Relaxed surfaces of ScTiOs2 (Fm-3m)

Miller indices refer to the conventional cell with roughly a = 6.2 Å. A slab's termination, or an adsorbate's site, needn't be the most stable one. Unless it was free, the lattice is the bulk crystal's, which may come from another functional.

A (110) slab (14 Os, 7 Sc and 7 Ti atoms), relaxed in PBEsol:
28
Lattice="4.4051 0 0 0 6.2297 0 0 0 28.1153" pbc="T T F"
Sc 0 0 7.266
Os 2.203 1.615 7.543
Os 2.203 4.615 7.543
Ti 0 3.115 7.629
Ti 2.203 0 9.603
Os 0 1.531 9.637
Os 0 4.699 9.637
Sc 2.203 3.115 9.71
Sc 0 0 11.85
Os 2.203 1.548 11.856
Ti 0 3.115 11.879
Os 2.203 4.682 11.856
Ti 2.203 0 14.058
Os 0 1.559 14.058
Sc 2.203 3.115 14.058
Os 0 4.671 14.058
Ti 0 3.115 16.237
Sc 0 0 16.265
Os 2.203 1.548 16.259
Os 2.203 4.682 16.259
Sc 2.203 3.115 18.405
Ti 2.203 0 18.512
Os 0 1.531 18.478
Os 0 4.699 18.478
Ti 0 3.115 20.486
Os 2.203 1.615 20.573
Os 2.203 4.615 20.573
Sc 0 0 20.849

A (311) slab (28 Os, 14 Sc and 14 Ti atoms), relaxed in PBEsol:
56
Lattice="4.4051 0 0 0 14.61 0 0 0 28.0484" pbc="T T F"
Sc 0 14.553 7.345
Os 2.203 6.863 7.95
Os 0 12.122 8.148
Ti 2.203 1.853 8.541
Ti 0 9.345 8.494
Os 2.203 13.995 8.782
Os 0 6.866 8.905
Sc 0 4.113 9.136
Sc 2.203 11.307 9.303
Os 0 1.341 9.681
Os 2.203 8.633 9.738
Ti 2.203 5.931 10.33
Ti 0 13.267 10.291
Os 2.203 3.31 10.619
Os 0 10.607 10.745
Sc 2.203 0.634 11.213
Sc 0 8.003 11.307
Os 0 5.285 11.593
Os 2.203 12.594 11.676
Ti 0 2.644 12.101
Ti 2.203 9.985 12.201
Os 0 0 12.607
Os 2.203 7.311 12.639
Sc 2.203 4.63 13.049
Sc 0 11.961 13.118
Os 2.203 1.995 13.522
Os 0 9.306 13.614
Ti 0 6.641 14.024
Ti 2.203 13.946 14.024
Os 0 3.976 14.434
Os 2.203 11.287 14.527
Sc 0 1.321 14.931
Sc 2.203 8.651 14.999
Os 2.203 5.971 15.409
Os 0 13.282 15.441
Ti 2.203 3.297 15.847
Ti 0 10.638 15.947
Os 2.203 0.688 16.372
Os 0 7.997 16.455
Sc 0 5.279 16.742
Sc 2.203 12.648 16.835
Os 0 2.675 17.304
Os 2.203 9.972 17.429
Ti 2.203 7.351 17.719
Ti 0 0.015 17.758
Os 2.203 4.649 18.31
Os 0 11.941 18.367
Sc 2.203 1.975 18.746
Sc 0 9.168 18.912
Os 0 6.416 19.143
Os 2.203 13.897 19.267
Ti 2.203 11.429 19.507
Ti 0 3.937 19.554
Os 0 1.16 19.9
Os 2.203 6.418 20.098
Sc 0 13.338 20.703

A (100) slab (10 Os, 5 Sc and 5 Ti atoms), relaxed in PBEsol with the first 8 atoms held:
20
Lattice="4.4051 0 0 0 4.4051 0 0 0 28.9169" pbc="T T F"
Sc 0 0 12.122
Ti 2.203 2.203 12.122
Os 2.203 0 13.68
Os 0 2.203 13.68
Ti 0 0 15.237
Sc 2.203 2.203 15.237
Os 2.203 0 16.795
Os 0 2.203 16.795
Os 1.44 0 7.303
Os 0.297 2.203 7.412
Sc 2.289 2.203 8.938
Ti 4.379 0 9.14
Os 2.172 0 10.549
Os 0.021 2.203 10.552
Sc 0.001 0 18.313
Ti 2.203 2.203 18.307
Os 2.204 0 19.993
Os 0.001 2.203 19.994
Ti 0.001 0 21.269
Sc 2.204 2.203 21.539

A (111) slab (16 Os, 8 Sc and 8 Ti atoms), relaxed in PBEsol with the first 14 atoms held:
32
Lattice="4.4051 0 0 0 7.6298 0 0 0 29.287" pbc="T T F"
Ti 2.203 1.272 11.946
Ti 0 5.087 11.946
Os 0 0 12.845
Os 2.203 3.815 12.845
Sc 0 2.543 13.744
Sc 2.203 6.358 13.744
Os 2.203 1.272 14.643
Os 0 5.087 14.643
Ti 0 0 15.543
Ti 2.203 3.815 15.543
Os 0 2.543 16.442
Os 2.203 6.358 16.442
Sc 2.203 1.272 17.341
Sc 0 5.087 17.341
Os 0 7.516 7.75
Ti 0 2.505 8.489
Ti 2.203 6.444 8.489
Os 2.203 1.279 9.207
Os 0 5.12 9.209
Sc 2.203 3.832 10.058
Sc 0 0.005 10.227
Os 0 2.56 11.005
Os 2.203 6.349 11.065
Os 0 0.019 18.285
Os 2.203 3.794 18.343
Ti 2.203 6.376 18.967
Ti 0 2.561 19.131
Os 2.203 1.189 20.019
Os 0 5.249 20.247
Sc 2.203 3.495 21.099
Sc 0 0.26 21.163
Os 2.203 6.131 21.29

A (331) slab (32 Os, 16 Sc and 16 Ti atoms), relaxed in PBEsol:
64
Lattice="4.4051 0 0 0 19.2013 0 0 0 26.3336" pbc="T T F"
Sc 0 0.065 7.488
Os 2.203 17.68 7.983
Os 0 7.957 8.075
Ti 0 16.225 8.345
Ti 2.203 6.604 8.389
Sc 2.203 3.465 8.632
Os 0 5.111 8.644
Os 2.203 14.741 8.611
Sc 0 13.098 8.68
Os 0 2.013 9.269
Os 2.203 11.587 9.299
Ti 2.203 0.511 9.628
Ti 0 10.072 9.645
Os 2.203 8.631 9.904
Os 0 18.223 9.964
Sc 0 7.077 10.416
Sc 2.203 16.688 10.375
Os 2.203 5.538 10.685
Os 0 15.133 10.659
Ti 0 4.027 10.966
Ti 2.203 13.622 10.951
Os 2.203 2.561 11.33
Os 0 12.152 11.33
Sc 0 1.036 11.749
Sc 2.203 10.627 11.721
Os 0 9.119 12.105
Os 2.203 18.72 12.1
Ti 2.203 7.572 12.502
Ti 0 17.183 12.486
Os 0 6.047 12.849
Os 2.203 15.65 12.817
Sc 2.203 4.539 13.181
Sc 0 14.157 13.153
Os 0 3.046 13.516
Os 2.203 12.649 13.484
Ti 2.203 1.513 13.847
Ti 0 11.124 13.831
Os 2.203 9.577 14.228
Os 0 19.178 14.233
Sc 0 8.069 14.613
Sc 2.203 17.66 14.584
Os 2.203 6.544 15.004
Os 0 16.135 15.003
Ti 0 5.074 15.383
Ti 2.203 14.669 15.367
Os 0 13.158 15.649
Os 2.203 3.563 15.675
Sc 2.203 11.62 15.917
Sc 0 2.008 15.958
Os 2.203 0.473 16.37
Os 0 10.065 16.43
Ti 2.203 8.624 16.688
Ti 0 18.185 16.705
Os 0 7.109 17.035
Os 2.203 16.683 17.065
Os 0 3.955 17.723
Sc 2.203 5.598 17.654
Os 2.203 13.585 17.69
Sc 0 15.231 17.702
Ti 0 12.092 17.944
Ti 2.203 2.471 17.989
Os 2.203 10.739 18.259
Os 0 1.016 18.351
Sc 2.203 18.631 18.846

A (210) slab (32 Os, 16 Sc and 16 Ti atoms), relaxed in PBEsol:
64
Lattice="6.2297 0 0 0 13.9301 0 0 0 26.0441" pbc="T T F"
Os 1.239 2.54 7.686
Os 4.991 2.54 7.686
Sc 0 13.91 7.982
Sc 3.115 6.713 8.056
Ti 3.115 0.099 8.293
Ti 0 6.864 8.309
Os 1.371 4.807 8.806
Os 4.858 4.807 8.806
Os 1.645 12.01 8.862
Os 4.585 12.01 8.862
Sc 0 9.854 9.31
Sc 3.115 2.844 9.573
Ti 3.115 9.815 9.596
Ti 0 2.705 9.791
Os 1.569 7.665 10.11
Os 4.661 7.665 10.11
Os 1.55 0.704 10.231
Os 4.68 0.704 10.231
Ti 3.115 5.609 10.928
Ti 0 12.521 10.882
Sc 0 5.595 11.005
Sc 3.115 12.534 10.978
Os 1.535 10.416 11.561
Os 4.694 10.416 11.561
Os 1.577 3.503 11.673
Os 4.653 3.503 11.673
Ti 3.115 1.381 12.321
Ti 0 8.379 12.272
Sc 3.115 8.372 12.324
Sc 0 1.349 12.359
Os 1.57 6.305 13.015
Os 4.66 6.305 13.015
Os 1.545 13.197 13.03
Os 4.685 13.197 13.03
Ti 0 4.191 13.723
Sc 3.115 4.223 13.686
Sc 0 11.13 13.72
Ti 3.115 11.123 13.773
Os 1.538 2.069 14.371
Os 4.692 2.069 14.371
Os 1.579 9.087 14.483
Os 4.65 9.087 14.483
Sc 3.115 13.908 15.039
Sc 0 6.968 15.066
Ti 0 13.893 15.116
Ti 3.115 6.982 15.162
Os 1.565 4.868 15.813
Os 4.665 4.868 15.813
Os 1.546 11.837 15.934
Os 4.684 11.837 15.934
Ti 3.115 2.867 16.253
Ti 0 9.687 16.448
Sc 0 2.728 16.471
Sc 3.115 9.648 16.734
Os 1.743 0.765 17.238
Os 4.486 0.765 17.238
Os 1.47 7.492 17.182
Os 4.76 7.492 17.182
Ti 3.115 12.638 17.735
Ti 0 5.473 17.751
Sc 0 12.789 17.988
Sc 3.115 5.592 18.062
Os 1.876 3.032 18.358
Os 4.354 3.032 18.358

A (211) slab (18 Os, 9 Sc and 9 Ti atoms), relaxed in PBEsol:
36
Lattice="4.4051 0 0 0 10.7902 0 0 0 25.0731" pbc="T T F"
Sc 0 0.167 7.333
Ti 0 5.399 7.649
Os 0 2.79 7.656
Os 0 8.242 7.713
Os 2.203 9.917 8.643
Os 2.203 4.432 8.656
Sc 2.203 7.179 8.671
Ti 2.203 1.761 8.792
Os 0 0.88 9.962
Os 0 6.266 9.977
Ti 0 8.998 9.988
Sc 0 3.579 10.057
Os 2.203 8.063 11.245
Sc 2.203 10.764 11.245
Os 2.203 2.681 11.285
Ti 2.203 5.391 11.281
Ti 0 1.798 12.537
Os 0 4.502 12.545
Sc 0 7.193 12.537
Os 0 9.884 12.528
Os 2.203 0.915 13.788
Sc 2.203 3.623 13.828
Os 2.203 6.324 13.828
Ti 2.203 8.996 13.792
Sc 0 0.018 15.016
Os 0 2.717 15.111
Ti 0 5.388 15.085
Os 0 8.121 15.096
Ti 2.203 1.835 16.281
Os 2.203 4.47 16.43
Sc 2.203 7.208 16.402
Os 2.203 9.955 16.417
Os 0 0.807 17.417
Os 0 6.145 17.361
Ti 0 8.988 17.424
Sc 0 3.43 17.74

A (221) slab (20 Os, 10 Sc and 10 Ti atoms), relaxed in PBEsol:
40
Lattice="4.4051 0 0 0 13.2153 0 0 0 25.2829" pbc="T T F"
Os 2.203 4.325 7.732
Sc 2.203 9.61 7.983
Ti 0 2.997 8.183
Os 2.203 1.54 8.602
Os 0 8.077 8.627
Sc 0 13.111 8.769
Ti 2.203 6.589 9.068
Os 0 5.166 9.472
Os 2.203 11.743 9.549
Sc 2.203 3.683 10.148
Ti 0 10.285 10.063
Os 2.203 8.846 10.538
Os 0 2.185 10.583
Ti 2.203 0.708 11.018
Sc 0 7.357 11.079
Os 0 12.504 11.544
Os 2.203 5.896 11.608
Sc 2.203 11.055 12.125
Ti 0 4.397 12.164
Os 0 9.575 12.606
Os 2.203 2.906 12.677
Ti 2.203 8.085 13.119
Sc 0 1.426 13.158
Os 0 6.585 13.675
Os 2.203 13.192 13.739
Sc 2.203 5.124 14.204
Ti 0 11.773 14.265
Os 0 3.635 14.745
Os 2.203 10.296 14.7
Sc 0 8.798 15.135
Ti 2.203 2.196 15.22
Os 0 0.738 15.734
Os 2.203 7.315 15.811
Ti 0 5.893 16.215
Sc 2.203 12.585 16.514
Os 2.203 4.404 16.656
Os 0 10.941 16.681
Ti 2.203 9.484 17.1
Sc 0 2.871 17.299
Os 0 8.156 17.551
